Relaxed structures: P-3m1 TiSe2(0001) on Pm-3m ScPt3(111)

7 cells of TiSe2(0001) on 3 of ScPt3(111), with [5-4-10] along [1-21]; the film is strained by +3.7% and +3.7% in the plane and −1.9% along its normal. The learned potential PET-MAD placed the film on the substrate, for up to three pairs of terminations. DFT then relaxed up to 6 Å on each side of the interface, with the rest of the substrate held and the rest of the film rigid, and the same atoms of each slab alone.

The interface (54 Pt, 18 Sc, 28 Se and 14 Ti atoms), relaxed in r2SCAN+rVV10:
114
Lattice="0 9.7329 0 -8.4289 -4.8664 0 0 0 35.84" pbc="T T F"
Sc -5.623 -3.241 6.601
Pt -7.052 -0.822 6.63
Pt -4.189 -0.824 6.63
Pt -1.433 -0.822 6.63
Sc -2.813 1.626 6.601
Pt -5.622 1.657 6.631
Pt -0.002 1.657 6.631
Pt -6.999 4.043 6.63
Pt -4.242 4.044 6.63
Pt -1.38 4.043 6.63
Pt -2.812 6.524 6.631
Sc -0.004 6.492 6.601
Pt -7.022 -4.05 8.911
Pt -5.62 -1.621 8.909
Sc -2.811 -1.62 8.872
Pt -7.027 0.815 8.91
Pt -4.213 0.816 8.911
Pt -1.408 0.815 8.91
Sc -5.62 3.246 8.872
Pt -2.81 3.245 8.909
Sc -0.001 3.246 8.872
Pt -4.217 5.682 8.91
Pt -1.403 5.683 8.911
Pt -0.001 8.111 8.909
Pt -7.024 -2.433 11.182
Pt -4.215 -2.433 11.182
Sc -5.619 0 11.182
Pt -2.81 0 11.182
Sc 0 0 11.182
Pt -7.024 2.433 11.182
Pt -4.215 2.433 11.182
Pt -1.405 2.433 11.182
Pt -5.619 4.866 11.182
Sc -2.81 4.866 11.182
Pt 0 4.866 11.182
Pt -1.405 7.3 11.182
Sc -5.619 -3.244 13.476
Pt -7.024 -0.811 13.476
Pt -4.215 -0.811 13.476
Pt -1.405 -0.811 13.476
Pt -5.619 1.622 13.476
Sc -2.81 1.622 13.476
Pt 0 1.622 13.476
Pt -7.024 4.055 13.476
Pt -4.215 4.055 13.476
Pt -1.405 4.055 13.476
Pt -2.81 6.489 13.476
Sc 0 6.489 13.476
Sc -8.424 -1.614 15.765
Pt -5.63 -1.612 15.75
Sc -2.821 -1.627 15.764
Pt -7.015 0.814 15.753
Pt -4.221 0.797 15.756
Pt -1.397 0.815 15.755
Sc -5.614 3.236 15.764
Pt -2.806 3.241 15.771
Pt -7.036 5.668 15.754
Pt -4.223 5.673 15.768
Pt -1.409 5.682 15.768
Pt -0.016 8.123 15.756
Pt -4.284 -2.459 18.023
Pt -7.053 -2.423 17.987
Pt -2.812 -0.044 17.989
Pt -8.421 0.075 18.026
Pt -4.158 2.381 18.029
Pt -1.392 2.449 18.017
Pt -6.997 2.46 17.979
Pt -5.615 4.843 18.005
Sc -2.815 4.864 18.024
Pt -1.433 7.301 18.015
Sc -0.006 0.003 18.094
Sc -5.63 0.002 18.151
Se -6.431 4.179 20.313
Se -1.73 8.273 20.324
Se -5.231 -2.053 20.389
Se -7.747 0.589 20.418
Se -4.16 1.456 20.41
Se -0.568 2.147 20.36
Se -2.905 4.861 20.666
Ti -6.949 -3.429 21.829
Ti -8.089 2.77 21.816
Ti -5.697 -0.002 21.9
Ti -2.095 0.646 21.855
Ti -3.299 6.997 22.038
Ti -4.548 3.431 22.053
Ti -0.866 4.154 22.067
Se -0.079 -0.01 23.246
Se -7.27 -1.429 23.377
Se -3.695 -0.649 23.382
Se -6.178 2.065 23.377
Se -2.508 2.707 23.382
Se -4.979 5.592 23.352
Se -1.236 6.303 23.379
Se -5.32 -2.092 26.375
Se -7.729 0.689 26.375
Se -4.116 1.384 26.375
Se -0.504 2.079 26.375
Se -6.524 4.165 26.375
Se -2.912 4.86 26.375
Se -1.708 8.336 26.375
Ti -6.911 -3.484 27.845
Ti -5.707 -0.008 27.845
Ti -2.095 0.687 27.845
Ti -8.116 2.773 27.845
Ti -4.503 3.468 27.845
Ti -0.891 4.163 27.845
Ti -3.299 6.944 27.845
Se -7.325 -1.399 29.311
Se -3.713 -0.704 29.311
Se -0.101 -0.009 29.311
Se -6.121 2.077 29.311
Se -2.509 2.772 29.311
Se -4.917 5.553 29.311
Se -1.305 6.248 29.311

The strained slab of P-3m1 TiSe2(0001) alone (28 Se and 14 Ti atoms), relaxed in r2SCAN+rVV10:
42
Lattice="0 9.7329 0 -8.4289 -4.8664 0 0 0 22.4" pbc="T T F"
Se -5.325 -2.103 6.684
Se -7.734 0.677 6.683
Se -4.12 1.373 6.684
Se -0.508 2.068 6.684
Se -6.529 4.154 6.684
Se -2.916 4.848 6.684
Se -1.712 8.325 6.684
Ti -5.727 -0.045 8.149
Ti -4.527 3.433 8.15
Ti -3.323 6.905 8.15
Ti -6.938 -3.522 8.153
Ti -2.116 0.646 8.152
Ti -8.136 2.73 8.15
Ti -0.914 4.123 8.156
Se -7.328 -1.407 9.616
Se -3.717 -0.711 9.616
Se -0.104 -0.017 9.617
Se -6.125 2.069 9.616
Se -2.513 2.765 9.617
Se -4.921 5.546 9.616
Se -1.308 6.241 9.616
Se -5.324 -2.106 12.67
Se -7.732 0.675 12.67
Se -4.12 1.37 12.67
Se -0.507 2.065 12.67
Se -6.528 4.151 12.67
Se -2.916 4.846 12.67
Se -1.711 8.322 12.67
Ti -6.915 -3.498 14.141
Ti -5.711 -0.022 14.141
Ti -2.098 0.673 14.141
Ti -8.119 2.759 14.141
Ti -4.507 3.454 14.141
Ti -0.894 4.149 14.141
Ti -3.302 6.93 14.141
Se -7.329 -1.413 15.607
Se -3.716 -0.718 15.607
Se -0.104 -0.023 15.607
Se -6.125 2.063 15.607
Se -2.512 2.758 15.607
Se -4.921 5.539 15.607
Se -1.308 6.234 15.607
